Relaxed structures from a DFT study of these cases:
- Mg in place of one Ta atom 1.3 Å below the Al-terminated Al3Ta(110) surface
- Mg in place of one Ta atom 4.0 Å below the Al-terminated Al3Ta(110) surface

They can include metastable forms, forms that only their symmetry keeps from distorting, and reference structures, such as a clean host or a free molecule. Many lattices were held, and may come from another functional. Learned potentials proposed many of the starting structures, and made any amorphous part.

A slab (42 Al, 1 Mg and 11 Ta atoms), relaxed in rev-vdW-DF2 with the first 18 atoms held:
54
Lattice="8.5481 0 0 -4.2741 8.1571 0 0 0 24.4" pbc="T T F"
Al 2.137 1.359 5.5
Al 6.411 1.359 5.5
Al -2.137 4.079 5.5
Al 2.137 4.079 5.5
Al -2.137 6.798 5.5
Al 2.137 6.798 5.5
Ta 0 0 6.859
Al 4.274 0 6.859
Al 0 2.719 6.859
Ta 4.274 2.719 6.859
Ta 0 5.438 6.859
Al 4.274 5.438 6.859
Al 2.137 1.359 8.219
Al 6.411 1.359 8.219
Al -2.137 4.079 8.219
Al 2.137 4.079 8.219
Al -2.137 6.798 8.219
Al 2.137 6.798 8.219
Ta 4.274 0.006 9.596
Ta 0 2.713 9.596
Al 4.274 2.725 9.581
Al 0.001 5.438 9.594
Ta 4.274 5.438 9.621
Al 4.274 8.15 9.581
Al 2.137 1.359 10.935
Al 6.411 1.359 10.935
Al 2.147 4.083 10.952
Al 6.401 4.083 10.951
Al -2.147 6.792 10.951
Al 2.147 6.792 10.952
Al 4.273 0.002 12.291
Al -0.001 2.716 12.291
Ta 4.273 2.724 12.287
Ta -0.001 5.438 12.316
Ta 4.273 8.152 12.287
Al 4.274 5.438 12.449
Al 2.137 1.359 13.616
Al 6.41 1.359 13.616
Al 2.15 4.059 13.681
Al 6.397 4.059 13.68
Al -2.152 6.816 13.68
Al 2.15 6.816 13.681
Ta -0.001 2.726 14.971
Ta -0.001 8.149 14.971
Al -0.002 5.437 15.119
Al -0.001 0.001 15.211
Al 4.273 2.717 15.211
Mg 4.272 5.437 15.588
Al 2.136 1.359 16.255
Al 6.41 1.359 16.255
Al -1.961 4.062 16.452
Al 1.956 4.062 16.453
Al -1.961 6.812 16.453
Al 1.956 6.812 16.454

A slab (42 Al, 1 Mg and 11 Ta atoms), relaxed in rev-vdW-DF2 with the first 18 atoms held:
54
Lattice="8.5481 0 0 -4.2741 8.1571 0 0 0 24.4" pbc="T T F"
Al 2.137 1.359 5.5
Al 6.411 1.359 5.5
Al -2.137 4.079 5.5
Al 2.137 4.079 5.5
Al -2.137 6.798 5.5
Al 2.137 6.798 5.5
Ta 0 0 6.859
Al 4.274 0 6.859
Al 0 2.719 6.859
Ta 4.274 2.719 6.859
Ta 0 5.438 6.859
Al 4.274 5.438 6.859
Al 2.137 1.359 8.219
Al 6.411 1.359 8.219
Al -2.137 4.079 8.219
Al 2.137 4.079 8.219
Al -2.137 6.798 8.219
Al 2.137 6.798 8.219
Al 0 0 9.6
Ta 4.274 0 9.633
Ta 0 2.705 9.627
Al 4.274 2.723 9.584
Al 0 5.434 9.584
Ta 4.274 5.453 9.627
Al 2.146 1.379 10.94
Al 6.403 1.379 10.94
Al -2.128 6.778 10.94
Al 2.129 6.778 10.94
Al -2.137 4.079 10.953
Al 2.137 4.079 10.953
Al 4.275 0 12.335
Ta 4.274 2.694 12.31
Al 0.001 2.756 12.336
Al 4.275 5.402 12.336
Ta 0 5.464 12.31
Mg 0 0 12.523
Al 2.181 1.394 13.703
Al 6.368 1.394 13.703
Al -2.137 4.079 13.661
Al 2.137 4.079 13.661
Al -2.093 6.764 13.703
Al 2.093 6.764 13.703
Ta 4.274 0.001 15.028
Ta 0 2.7 15.035
Ta 4.274 5.459 15.035
Al 4.274 2.743 15.255
Al 0 5.415 15.255
Al 0 0.001 15.514
Al 2.164 1.367 16.34
Al 6.384 1.367 16.34
Al -2.138 4.079 16.301
Al 2.137 4.079 16.301
Al -2.11 6.791 16.339
Al 2.11 6.791 16.339
